Relaxed point defects in V4Mo3WO22 (Cc)

Each is one defect in a periodic cell, named by the atoms that it adds and removes. Nearby atoms may have rearranged, and its site needn't be the most stable one. Unless it was free, the lattice is the bulk crystal's, which may come from another functional.

One interstitial Cu atom (CuMo12O88V16W4, net moment 1.6 μB), relaxed in r2SCAN with the lattice free:
121
Lattice="-0.0071 -7.34 -0.0027 8.1889 0.0077 0.0012 4.0695 -10.9967 26.4409" pbc="T T T"
V 4.116 -6.419 0.024
O 5.695 -6.416 0.012
V 4.119 -2.766 0.027
O 5.697 -2.769 0.026
O 3.706 -4.592 0.375
O 7.801 -4.59 0.354
O 3.721 -0.924 0.374
O 7.796 -0.918 0.375
O 3.641 -6.431 1.947
O 7.748 -6.422 1.944
O 7.755 -2.759 1.94
O 3.641 -2.758 1.955
V 3.231 -8.271 2.248
O 1.654 -8.268 2.286
V 7.366 -8.272 2.282
O 1.681 -4.602 2.348
V 3.259 -4.604 2.31
O 5.775 -4.595 2.314
V 7.353 -4.598 2.264
O 5.79 -8.269 2.355
O 3.65 -8.235 3.995
O 7.823 -8.247 4.022
O 3.699 -4.584 4.031
O 7.766 -4.563 4.017
O 5.714 -8.484 5.817
Mo 4.041 -8.186 5.792
Mo 8.134 -4.51 5.829
Mo 8.101 -8.087 5.852
O 1.596 -7.888 5.925
O 3.972 -6.383 5.891
O 7.5 -6.367 5.886
O 1.618 -4.815 5.862
Mo 4.006 -4.422 5.888
O 5.691 -4.217 5.928
O 3.413 -2.697 5.875
O 8.065 -2.706 5.908
O 3.682 -8.268 7.728
O 7.697 -8.245 7.757
O 3.629 -4.577 7.763
O 7.773 -4.593 7.758
Mo 3.313 -8.284 9.494
O 1.623 -8.051 9.509
Mo 7.41 -4.61 9.543
O 5.721 -4.379 9.542
O 5.712 -8.546 9.637
W 7.421 -8.353 9.574
O 1.63 -4.881 9.647
W 3.339 -4.688 9.61
O 3.416 -10.112 9.665
O 7.984 -10.117 9.67
O 3.893 -6.458 9.654
O 7.516 -6.443 9.687
O 3.726 -11.926 11.498
O 7.696 -11.915 11.497
O 7.834 -8.252 11.503
O 3.608 -8.25 11.477
V 8.172 -11.911 13.131
O 9.756 -11.915 13.089
V 3.958 -8.245 13.116
V 4.027 -11.915 13.213
O 5.578 -8.25 13.178
V 8.195 -8.243 13.174
O 5.607 -11.914 13.296
O 9.785 -8.24 13.253
O 3.641 -10.066 13.625
O 7.818 -10.072 13.606
O 3.647 -6.43 13.627
O 7.819 -6.416 13.608
O 3.473 -11.918 15.16
O 7.846 -11.915 15.179
O 7.613 -8.245 15.208
O 3.733 -8.249 15.281
Cu 5.651 -8.246 15.375
O 9.751 -9.962 15.534
O 9.755 -6.521 15.54
V 3.145 -13.721 15.555
O 5.829 -13.685 15.586
V 7.488 -13.658 15.583
V 7.496 -10.172 15.592
V 3.148 -10.117 15.552
O 5.835 -10.145 15.594
O 3.577 -13.688 17.221
O 7.824 -13.682 17.248
O 3.575 -10.149 17.222
O 7.835 -10.148 17.252
O 3.921 -8.251 19.008
O 7.548 -8.244 19.031
Mo 4.02 -13.713 19.141
O 5.705 -13.505 19.073
O 3.449 -11.917 19.146
O 5.709 -10.334 19.058
Mo 4.026 -10.119 19.131
O 9.799 -14.01 19.214
Mo 8.119 -13.789 19.198
O 8.014 -11.917 19.166
Mo 8.12 -10.035 19.215
O 9.802 -9.82 19.236
O 3.734 -13.811 20.975
O 7.73 -13.807 21.008
O 3.757 -10.033 20.983
O 7.713 -10.031 21.005
O 9.835 -13.996 22.793
Mo 11.527 -13.793 22.849
O 7.992 -11.92 22.844
O 11.627 -11.916 22.817
W 11.531 -10.045 22.847
O 9.823 -9.834 22.791
O 3.9 -15.593 22.915
O 7.522 -15.59 22.933
W 7.425 -13.719 22.896
O 5.719 -13.504 22.898
O 5.738 -10.333 22.902
Mo 7.427 -10.121 22.906
O 11.823 -17.452 24.724
O 7.807 -13.729 24.747
O 11.812 -13.719 24.729
O 7.787 -17.451 24.75
V 4.067 -17.432 26.43
O 5.646 -17.433 26.397
V 4.071 -13.753 26.426
O 5.651 -13.754 26.386
